Relaxed structures from a DFT study of interstitial H in amorphous InGaZnO4 of low density (5.24 g/cm³)

They can include metastable forms and reference structures, such as a clean host or a free molecule. Learned potentials proposed many of the starting structures, and made any amorphous part.

A periodic cell (24 Ga, 24 In, 96 O and 24 Zn atoms), relaxed in r2SCAN:
168
Lattice="13.4327 0 0 0 13.4327 0 0 0 13.4327" pbc="T T T"
O 3.168 0.188 0.025
O 3.712 6.343 0.058
O 1.802 2.713 0.433
Zn 7.298 12.335 0.436
Ga 3.52 1.944 0.527
Zn 7.174 3.807 0.554
In 5.686 6.945 0.622
In 1.488 9.996 0.758
O 9.966 8.438 0.92
O 13.306 5.177 0.98
O 12.86 9.719 0.964
In 9.636 6.407 1.061
Ga 8.476 9.424 1.278
O 3.277 10.649 1.443
In 4.277 12.543 1.442
Ga 1.108 3.951 1.622
O 8.24 5.117 1.644
In 13.074 7.259 1.625
O 7.176 8.13 1.571
Zn 2.939 6.633 1.817
O 6.409 13.038 2.007
O 4.291 1.334 2.068
O 7.026 2.759 2.156
O 1.534 7.916 2.171
O 2.478 4.819 2.436
O 11.238 6.124 2.511
Zn 11.777 4.247 2.604
O 4.705 7.36 2.586
O 8.333 10.634 2.62
Ga 6.018 1.375 2.675
O 13.312 3.112 2.731
Ga 12.526 10.2 2.72
O 5.543 10.351 2.928
Ga 6.087 8.602 2.994
O 10.245 3.256 3.132
O 0.865 10.626 3.102
Ga 3.712 10.426 3.23
O 12.378 8.398 3.325
In 8.234 3.962 3.403
O 11.255 11.181 3.531
O 3.489 12.271 3.552
In 6.812 11.88 3.737
O 9.302 8.035 3.878
Zn 1.219 8.72 3.917
Ga 10.986 7.336 3.972
Zn 1.494 12.257 3.994
O 0.142 0.211 4.066
Ga 0.172 2.049 4.222
Zn 2.432 4.406 4.278
In 9.552 10.15 4.298
O 6.355 0.826 4.373
O 3.226 9.159 4.441
Ga 10.384 2.234 4.644
O 7.143 5.24 4.55
Zn 11.962 12.684 4.585
O 6.315 8.154 4.741
O 1.762 2.668 4.873
Zn 7.895 6.992 4.911
O 10.42 0.416 5.005
In 4.387 7.385 4.988
O 8.631 2.677 5.157
O 8.343 11.613 5.172
O 12.111 2.617 5.284
O 4.147 5.318 5.317
O 1.503 5.723 5.396
Zn 3.973 12.624 5.543
O 11.378 6.734 5.635
O 5.68 11.802 5.551
Ga 7.161 1.722 5.737
O 0.79 8.571 5.742
O 2.163 11.683 5.846
Zn 5.978 4.793 5.973
O 10.382 9.54 6.135
In 13.353 6.73 6.221
O 12.491 11.784 6.288
In 2.463 9.636 6.508
Zn 2.032 1.855 6.589
O 5.971 2.836 6.649
Ga 7.187 11.991 6.577
Ga 9.696 0.27 6.679
O 8.502 6.834 6.695
O 7.829 0.37 6.837
O 3.616 0.615 6.813
Zn 10.159 7.739 6.915
O 3.711 7.992 6.917
In 2.771 5.162 6.95
Ga 11.136 10.868 7.079
In 0.768 12.345 7.266
O 0.438 1.051 7.358
In 12.423 2.659 7.361
O 13.093 4.695 7.387
O 3.114 3.234 7.543
Ga 4.552 2.077 7.579
O 10.302 1.781 7.675
O 10.075 12.244 7.698
O 5.89 5.659 7.777
O 1.12 10.174 8.094
O 7.154 11.134 8.124
O 12.773 7.532 8.198
O 3.899 11.096 8.299
In 7.456 7.111 8.409
O 2.22 6.215 8.599
Zn 6.539 4.19 8.731
Zn 3.634 13.051 8.694
Ga 13.185 9.191 8.82
O 11.559 10.116 8.758
Zn 5.565 10.245 8.847
In 4.105 7.437 8.934
O 9.5 7.96 8.891
O 5.966 8.364 9.031
Ga 9.117 1.944 9.087
In 13.076 5.7 9.129
O 4.691 1.217 9.203
O 1.63 12.677 9.154
O 7.496 2.684 9.298
O 12.782 2.488 9.405
Zn 0.288 0.739 9.635
Zn 10.533 12.65 9.553
Zn 7.733 12.011 9.687
Ga 10.159 9.398 9.813
In 2.418 10.695 9.803
O 8.83 0.202 9.88
O 8.068 5.839 10.092
O 12.277 12.866 10.189
O 11.417 5.024 10.255
O 3.34 8.944 10.3
Zn 2.185 5.491 10.362
O 9.39 11.007 10.402
O 5.493 4.141 10.452
O 0.231 9.629 10.581
O 10.039 2.355 10.705
Ga 11.652 3.156 10.655
In 9.905 6.501 10.718
O 6.24 11.081 10.672
In 5.598 2.143 10.875
O 3.842 6.461 10.857
O 0.43 6.244 10.97
O 3.525 12.337 10.958
O 10.663 8.386 11.25
Zn 7.273 4.653 11.337
O 1.234 1.072 11.39
O 2.374 3.96 11.403
In 12.828 11.393 11.487
O 6.402 0.398 11.559
Ga 5.263 12.392 11.558
Zn 0.554 8.062 11.729
In 8.491 1.2 11.783
Ga 3.615 7.988 11.975
Ga 2.174 13.067 12.047
Ga 1.171 2.778 12.069
O 12.823 3.379 12.098
In 4.278 4.757 12.164
O 7.567 2.941 12.285
Zn 6.267 9.976 12.312
Ga 9.45 11.326 12.253
In 12.439 5.445 12.457
O 1.143 11.617 12.549
O 5.28 8.452 12.648
O 11.172 10.921 12.604
O 10.321 5.684 12.672
O 4.607 2.744 12.757
O 2.062 8.584 12.769
O 8.873 12.956 12.921
O 6.283 5.281 12.986
O 12.621 7.466 13.05
Zn 11.344 8.993 13.057
O 8.084 10.379 13.138
O 5.518 11.713 13.266
